Relaxed structures from a DFT study of these cases:
- the reaction Pb* + F* + Hhfac(g) → Pb(hfac)* + HF(g) at a top Pb atom (originally bonded to 7 F) on β-PbF2(111)
- the reaction Pb(hfac)* + F* → Pb vacancy + PbF(hfac)(g) at a top Pb atom (originally bonded to 7 F) on β-PbF2(111)
- the reaction Pb* + 2 F* → Pb vacancy + PbF2(g) at a top Pb atom (originally bonded to 7 F) on β-PbF2(111)
- the reaction Pb* + 2 F* + Hhfac(g) → Pb vacancy + PbF(hfac)(g) + HF(g) at a top Pb atom (originally bonded to 7 F) on β-PbF2(111)
- the etch reaction PbF2(s) + Hhfac(g) → PbF(hfac)(g) + HF(g) of bulk PbF2 (Fm-3m)
- a top Pb atom (originally bonded to 7 F) carrying 1 hfac (the surface has 1 F fewer) on β-PbF2(111)

They can include metastable forms and reference structures, such as a clean host or a free molecule. Learned potentials proposed many of the starting structures, and made any amorphous part.

A slab (C5F59HO2Pb27), relaxed in r2SCAN+rVV10 with the first 18 atoms held:
94
Lattice="12.4969 0 0 6.2484 10.8226 0 0 0 27.5" pbc="T T F"
F 4.166 0.001 6.001
F 8.331 0.001 6
F 12.496 0.004 6
F 2.083 3.609 6.001
F 6.249 3.609 6
F 10.413 3.61 6.001
F 4.167 7.217 6
F 8.331 7.219 6
F 12.497 7.216 6.001
Pb 4.162 2.405 6.655
Pb 8.329 2.406 6.654
Pb 12.493 2.402 6.655
Pb 6.244 6.012 6.654
Pb 10.411 6.012 6.655
Pb 14.575 6.012 6.655
Pb 8.329 9.618 6.656
Pb 12.495 9.621 6.655
Pb 16.66 9.619 6.654
F 4.165 4.812 7.531
F 10.414 8.42 7.549
F 2.078 1.198 7.554
F 6.248 1.195 7.552
F 10.419 1.206 7.616
F 8.337 4.817 7.553
F 12.494 4.817 7.555
F 6.252 8.424 7.559
F 14.576 8.418 7.562
F 4.168 2.444 9.07
F 8.277 2.433 9.126
F 12.528 2.434 9.137
F 6.207 5.983 9.068
F 10.417 6.033 9.094
F 14.62 5.99 9.074
F 8.355 9.611 9.097
F 12.485 9.617 9.09
F 16.655 9.58 9.125
Pb 4.168 4.807 9.94
Pb 2.063 1.205 10.014
Pb 6.252 1.214 10
Pb 8.319 4.797 10.003
Pb 12.506 4.801 10.003
Pb 6.226 8.427 10.002
Pb 10.417 8.417 10.007
Pb 14.606 8.415 10.002
Pb 10.437 1.216 10.271
F 10.412 3.836 10.803
F 6.423 10.722 10.787
F 4.167 7.134 10.921
F 14.347 10.696 10.871
F 2.133 3.65 11.001
F 6.199 3.642 10.999
F 8.346 7.235 10.975
F 12.494 7.234 10.987
F 10.416 10.792 10.965
F 8.938 2.066 12.221
F 11.883 2.063 12.191
F 16.661 10.337 12.151
F 2.121 1.186 12.523
F 6.252 1.176 12.54
F 8.349 4.828 12.535
F 12.475 4.826 12.533
F 6.236 8.439 12.546
F 10.403 8.412 12.531
F 4.172 4.684 12.559
F 14.59 8.462 12.565
Pb 10.424 3.677 13.207
Pb 14.531 10.781 13.212
Pb 2.147 3.604 13.324
Pb 6.204 3.612 13.333
Pb 4.187 7.163 13.328
Pb 6.219 10.768 13.264
Pb 8.363 7.23 13.391
Pb 12.491 7.223 13.396
Pb 10.39 10.785 13.38
F 14.672 5.914 13.911
F 12.477 9.606 13.95
F 4.172 2.497 14.029
F 6.148 5.919 13.953
F 10.417 6.092 14.021
F 8.367 9.588 14.021
O 10.7 1.407 14.917
O 16.934 9.359 14.981
F 8.503 2.979 15.812
C 10.069 1.22 15.978
C 16.285 9.592 16.02
F 14.435 8.132 16.089
F 16.378 7.259 16.494
C 9.739 0.011 16.597
C 9.506 2.51 16.609
F 10.439 3.469 16.659
C 15.631 8.357 16.679
H 9.174 0.032 17.516
F 8.999 2.358 17.833
F 15.418 8.496 17.991

A slab (C5F59HO2Pb27), relaxed in r2SCAN+rVV10 with the first 18 atoms held:
94
Lattice="12.4969 0 0 6.2484 10.8226 0 0 0 27.5" pbc="T T F"
F 4.166 0.001 6.001
F 8.331 0.001 6
F 12.496 0.004 6
F 2.083 3.609 6.001
F 6.249 3.609 6
F 10.413 3.61 6.001
F 4.167 7.217 6
F 8.331 7.219 6
F 12.497 7.216 6.001
Pb 4.162 2.405 6.655
Pb 8.329 2.406 6.654
Pb 12.493 2.402 6.655
Pb 6.244 6.012 6.654
Pb 10.411 6.012 6.655
Pb 14.575 6.012 6.655
Pb 8.329 9.618 6.656
Pb 12.495 9.621 6.655
Pb 16.66 9.619 6.654
F 2.081 1.205 7.532
F 8.332 4.812 7.549
F 6.255 1.209 7.553
F 10.411 1.208 7.555
F 4.17 4.815 7.559
F 12.493 4.812 7.562
F 6.244 8.413 7.553
F 10.412 8.411 7.552
F 14.584 8.421 7.615
F 4.124 2.376 9.069
F 8.334 2.426 9.093
F 12.536 2.383 9.073
F 6.272 6.003 9.096
F 10.401 6.008 9.09
F 14.572 5.972 9.126
F 12.441 9.649 9.126
F 16.693 9.649 9.136
F 8.334 9.66 9.07
Pb 2.084 1.2 9.939
Pb 6.236 1.19 10.002
Pb 10.422 1.193 10.003
Pb 4.143 4.819 10.002
Pb 8.332 4.809 10.006
Pb 12.523 4.807 10.003
Pb 6.227 8.421 10.014
Pb 10.417 8.43 9.999
Pb 14.603 8.431 10.273
F 8.329 0.23 10.804
F 4.34 7.114 10.787
F 2.084 3.527 10.924
F 12.263 7.087 10.872
F 0.05 0.042 11.002
F 4.115 0.034 10.997
F 6.262 3.628 10.975
F 10.41 3.625 10.987
F 8.331 7.185 10.965
F 14.577 6.729 12.151
F 13.102 9.282 12.218
F 16.045 9.277 12.19
F 6.265 1.22 12.534
F 10.391 1.216 12.533
F 4.151 4.832 12.548
F 8.319 4.805 12.531
F 6.285 8.401 12.523
F 10.416 8.391 12.54
F 2.09 1.078 12.558
F 12.505 4.853 12.564
Pb 8.34 0.069 13.207
Pb 12.444 7.174 13.211
Pb 4.12 0.006 13.331
Pb 2.103 3.556 13.33
Pb 4.134 7.159 13.266
Pb 6.312 10.82 13.326
Pb 6.279 3.622 13.391
Pb 10.408 3.615 13.396
Pb 8.305 7.178 13.379
F 12.588 2.307 13.909
F 10.393 5.999 13.946
F 4.065 2.312 13.952
F 8.333 2.483 14.019
F 6.281 5.981 14.019
F 8.337 9.713 14.029
O 14.866 8.623 14.923
O 14.848 5.751 14.986
F 12.657 10.187 15.806
C 14.195 5.985 16.023
C 14.229 8.436 15.981
F 12.347 4.523 16.076
F 14.286 3.653 16.503
C 13.894 7.226 16.598
C 13.66 9.725 16.607
C 13.537 4.751 16.678
F 14.588 10.688 16.655
H 13.325 7.249 17.514
F 13.151 9.575 17.83
F 13.309 4.892 17.987

A slab (C5F59HO2Pb27), relaxed in r2SCAN+rVV10 with the first 18 atoms held:
94
Lattice="12.4969 0 0 6.2484 10.8226 0 0 0 27.5" pbc="T T F"
F 4.166 0.001 6.001
F 8.331 0.001 6
F 12.496 0.004 6
F 2.083 3.609 6.001
F 6.249 3.609 6
F 10.413 3.61 6.001
F 4.167 7.217 6
F 8.331 7.219 6
F 12.497 7.216 6.001
Pb 4.162 2.405 6.655
Pb 8.329 2.406 6.654
Pb 12.493 2.402 6.655
Pb 6.244 6.012 6.654
Pb 10.411 6.012 6.655
Pb 14.575 6.012 6.655
Pb 8.329 9.618 6.656
Pb 12.495 9.621 6.655
Pb 16.66 9.619 6.654
F 2.088 1.203 7.544
F 6.253 1.205 7.555
F 10.404 1.213 7.566
F 4.171 4.821 7.559
F 8.327 4.812 7.566
F 12.486 4.825 7.563
F 6.244 8.414 7.558
F 10.414 8.41 7.554
F 14.588 8.405 7.592
F 4.146 2.379 9.073
F 8.311 2.443 9.085
F 12.544 2.376 9.077
F 6.282 5.992 9.104
F 10.355 5.993 9.1
F 14.576 5.954 9.141
F 12.475 9.636 9.067
F 8.344 9.666 9.069
F 16.71 9.667 9.125
Pb 2.095 1.201 9.973
Pb 6.23 1.157 9.982
Pb 10.424 1.192 10.031
Pb 4.152 4.82 10.019
Pb 8.318 4.81 10.019
Pb 12.5 4.815 10.028
Pb 6.23 8.449 10.003
Pb 10.445 8.448 9.974
Pb 14.555 8.378 10.183
F 12.333 7.101 10.716
F 4.332 7.127 10.757
F 0.053 0.009 10.94
F 8.343 0.334 10.899
F 4.119 0.018 10.983
F 6.257 3.516 11.015
F 2.113 3.59 10.991
F 10.334 3.631 11.035
F 8.382 7.239 11.007
F 13.055 9.313 11.927
F 14.601 6.781 12.203
F 15.994 9.225 12.163
F 12.473 4.707 12.535
F 4.272 4.845 12.535
F 6.227 8.374 12.543
F 10.309 8.418 12.548
F 10.466 1.218 12.584
F 6.206 1.254 12.586
F 1.994 1.352 12.565
F 8.109 4.937 12.584
Pb 16.608 7.311 13.207
Pb 14.446 10.803 13.246
Pb 14.547 3.562 13.337
Pb 12.447 7.401 13.273
Pb 0.028 0.045 13.356
Pb 6.232 3.494 13.351
Pb 10.452 3.585 13.405
Pb 8.425 7.268 13.351
Pb 10.442 10.798 13.43
F 8.278 2.379 13.801
F 10.369 6.064 13.879
F 4.106 2.397 13.997
F 8.335 9.677 13.986
F 12.558 2.412 14.084
F 12.308 9.605 14.436
O 16.872 9.503 14.907
O 14.604 7.701 14.97
F 10.302 1.379 15.952
C 16.342 9.856 15.984
C 14.452 8.286 16.064
F 12.321 7.204 16.236
F 12.066 0.25 16.519
C 10.729 0.284 16.625
C 15.216 9.322 16.613
C 13.315 7.743 16.959
H 14.911 9.737 17.561
F 13.811 6.76 17.738
F 12.784 8.669 17.762
F 10.423 0.457 17.913

A slab (C5F59HO2Pb27), relaxed in r2SCAN+rVV10 with the first 18 atoms held:
94
Lattice="12.4969 0 0 6.2484 10.8226 0 0 0 27.5" pbc="T T F"
F 4.166 0.001 6.001
F 8.331 0.001 6
F 12.496 0.004 6
F 2.083 3.609 6.001
F 6.249 3.609 6
F 10.413 3.61 6.001
F 4.167 7.217 6
F 8.331 7.219 6
F 12.497 7.216 6.001
Pb 4.162 2.405 6.655
Pb 8.329 2.406 6.654
Pb 12.493 2.402 6.655
Pb 6.244 6.012 6.654
Pb 10.411 6.012 6.655
Pb 14.575 6.012 6.655
Pb 8.329 9.618 6.656
Pb 12.495 9.621 6.655
Pb 16.66 9.619 6.654
F 2.078 1.204 7.548
F 6.253 1.203 7.545
F 10.412 8.414 7.549
F 14.583 8.417 7.549
F 10.413 1.208 7.553
F 4.167 4.822 7.553
F 8.338 4.811 7.553
F 12.49 4.812 7.554
F 6.245 8.417 7.553
F 4.161 2.392 9.083
F 8.317 2.412 9.108
F 12.509 2.407 9.107
F 6.268 5.988 9.114
F 10.413 6.013 9.12
F 14.559 5.983 9.113
F 8.355 9.64 9.105
F 12.465 9.641 9.103
F 16.664 9.644 9.12
Pb 2.083 1.203 10.001
Pb 6.245 1.204 9.998
Pb 10.412 1.196 10.036
Pb 4.165 4.829 10.012
Pb 8.333 4.806 10.028
Pb 12.493 4.805 10.028
Pb 6.229 8.414 10.035
Pb 10.413 8.424 10.012
Pb 14.595 8.414 10.029
F 4.164 7.204 10.69
F 8.312 0.026 10.883
F 12.51 0.029 10.92
F 8.332 7.208 10.949
F 12.491 7.207 10.942
F 4.162 0.01 10.952
F 6.26 3.607 10.972
F 10.416 3.587 10.97
F 14.567 3.599 10.97
F 2.009 1.133 12.519
F 6.301 1.146 12.508
F 10.421 1.105 12.514
F 4.156 4.813 12.512
F 8.364 4.806 12.514
F 12.484 4.82 12.515
F 10.419 8.435 12.5
F 6.254 8.496 12.497
F 14.567 8.481 12.486
Pb 0.082 0.049 13.379
Pb 8.237 0.041 13.37
Pb 6.246 3.624 13.393
Pb 10.41 3.608 13.404
Pb 14.583 3.631 13.396
Pb 8.337 7.225 13.378
Pb 12.493 7.223 13.379
Pb 10.412 10.805 13.4
Pb 4.159 7.126 13.477
F 4.16 2.381 13.92
F 6.279 6.015 13.881
F 8.313 2.391 13.984
F 12.527 2.389 13.98
F 10.417 6.003 14.011
F 14.562 6.021 13.954
F 8.33 9.657 14.081
F 12.499 9.658 14.079
O 16.517 9.322 14.94
F 10.773 0.943 15.91
O 4.259 6.515 15.854
C 16.516 9.459 16.194
F 8.733 0.416 16.425
C 10.029 0.09 16.645
C 4.262 7.12 16.939
C 16.651 8.501 17.189
F 10.291 0.326 17.929
F 3.423 5.265 18.148
F 5.574 5.526 18.091
C 4.403 6.18 18.156
H 16.649 8.83 18.216
F 4.357 6.816 19.337

A molecule (C5F7HO2Pb), relaxed in r2SCAN+rVV10:
16
C5F7HO2Pb
Pb 2.584 -1.311 -1.172
F 3.034 0.682 -1.097
O 0.489 -0.716 -1.87
C -0.36 -0.074 -1.197
C -1.523 0.453 -2.059
F -2.376 1.224 -1.371
F -1.052 1.17 -3.083
F -2.215 -0.581 -2.559
C -0.396 0.167 0.175
C 0.525 -0.362 1.078
C 0.287 -0.13 2.581
F 1.369 0.42 3.14
F 0.057 -1.305 3.186
F -0.759 0.67 2.828
O 1.549 -1.058 0.853
H -1.213 0.749 0.566
